Relaxed crystal structures

Rb2ZrTe3 (Cmc21), relaxed in r2SCAN+rVV10:
{"group": "Cmc2_1", "cell": {"a": 13.22, "b": 9.771, "c": 7.637}, "sites": [["Rb", "8b", 0.3455, 0.1735, 0.25], ["Zr", "4a", 0, 0.0852, 0.2587], ["Te", "4a", 0, 0.36, 0.2739], ["Te", "8b", 0.1494, 0.0046, 0.0047]]}

K2ZrTe3 (Cmc21), relaxed in r2SCAN+rVV10:
{"group": "Cmc2_1", "cell": {"a": 13.362, "b": 9.144, "c": 7.689}, "sites": [["K", "8b", 0.3414, 0.1697, 0.25], ["Zr", "4a", 0, 0.0892, 0.2913], ["Te", "4a", 0, 0.3772, 0.3582], ["Te", "8b", 0.1473, 0.0239, 0.024]]}

K2TiTe2Se (Cmc21), relaxed in r2SCAN+rVV10:
{"group": "Cmc2_1", "cell": {"a": 13.725, "b": 8.256, "c": 7.446}, "sites": [["K", "8b", 0.3487, 0.1428, 0.25], ["Ti", "4a", 0, 0.0964, 0.3269], ["Se", "4a", 0, 0.3704, 0.3971], ["Te", "8b", 0.1349, 0.0398, 0.0517]]}

Rb2ZrTe2Se (Cmc21), relaxed in r2SCAN+rVV10:
{"group": "Cmc2_1", "cell": {"a": 14.142, "b": 8.765, "c": 7.757}, "sites": [["Rb", "8b", 0.3484, 0.1444, 0.25], ["Zr", "4a", 0, 0.095, 0.3119], ["Se", "4a", 0, 0.3677, 0.3855], ["Te", "8b", 0.1381, 0.0336, 0.0404]]}

K2SnTe3 (Cmc21), relaxed in r2SCAN+rVV10:
{"group": "Cmc2_1", "cell": {"a": 14.154, "b": 8.68, "c": 7.919}, "sites": [["K", "8b", 0.3407, 0.1596, 0.25], ["Sn", "4a", 0, 0.0955, 0.3091], ["Te", "4a", 0, 0.3928, 0.4166], ["Te", "8b", 0.1378, 0.0403, 0.0431]]}

KNaZrTe3 (P21), relaxed in r2SCAN+rVV10:
{"group": "P2_1", "cell": {"a": 7.658, "b": 7.583, "c": 8.036, "beta": 112.68}, "sites": [["K", "2a", 0.1757, 0.21, 0.515], ["Na", "2a", 0.4776, 0.1219, 0.1931], ["Zr", "2a", 0.9191, 0.2142, 0.9035], ["Te", "2a", 0.6527, 0.3015, 0.58], ["Te", "2a", 0.1495, -0.0622, 0.8448], ["Te", "2a", 0.2352, 0.4377, 0.9433]]}

KNaZrTe3 (P21/m), relaxed in r2SCAN+rVV10:
{"group": "P2_1/m", "cell": {"a": 7.751, "b": 7.736, "c": 7.837, "beta": 112.35}, "sites": [["K", "2e", 0.1666, 0.25, 0.4864], ["Na", "2e", 0.4999, 0.25, 0.1372], ["Zr", "2e", 0.9156, 0.25, 0.8978], ["Te", "2e", 0.6491, 0.25, 0.5619], ["Te", "4f", 0.1832, -0.0003, 0.8812]]}

NaCuZrTe3 (Cmcm), relaxed in r2SCAN+rVV10:
{"group": "Cmcm", "cell": {"a": 4.05, "b": 14.489, "c": 10.823}, "sites": [["Na", "4c", 0, 0.2392, 0.25], ["Cu", "4c", 0, 0.5293, 0.25], ["Zr", "4a", 0, 0, 0], ["Te", "4c", 0, 0.917, 0.25], ["Te", "8f", 0, 0.3632, 0.5599]]}

Cs2ZrTe2S (Cmc21), relaxed in r2SCAN+rVV10:
{"group": "Cmc2_1", "cell": {"a": 16.072, "b": 7.608, "c": 7.899}, "sites": [["Cs", "8b", 0.344, 0.0851, 0.25], ["Zr", "4a", 0, 0.0871, 0.3693], ["S", "4a", 0, 0.3765, 0.4559], ["Te", "8b", 0.1227, 0.0677, 0.0928]]}

Rb2ZrTe2Se (Cmc21), relaxed in r2SCAN:
{"group": "Cmc2_1", "cell": {"a": 14.37, "b": 8.833, "c": 7.809}, "sites": [["Rb", "8b", 0.3484, 0.1439, 0.25], ["Zr", "4a", 0, 0.0945, 0.3169], ["Se", "4a", 0, 0.366, 0.3877], ["Te", "8b", 0.1358, 0.0346, 0.0453]]}
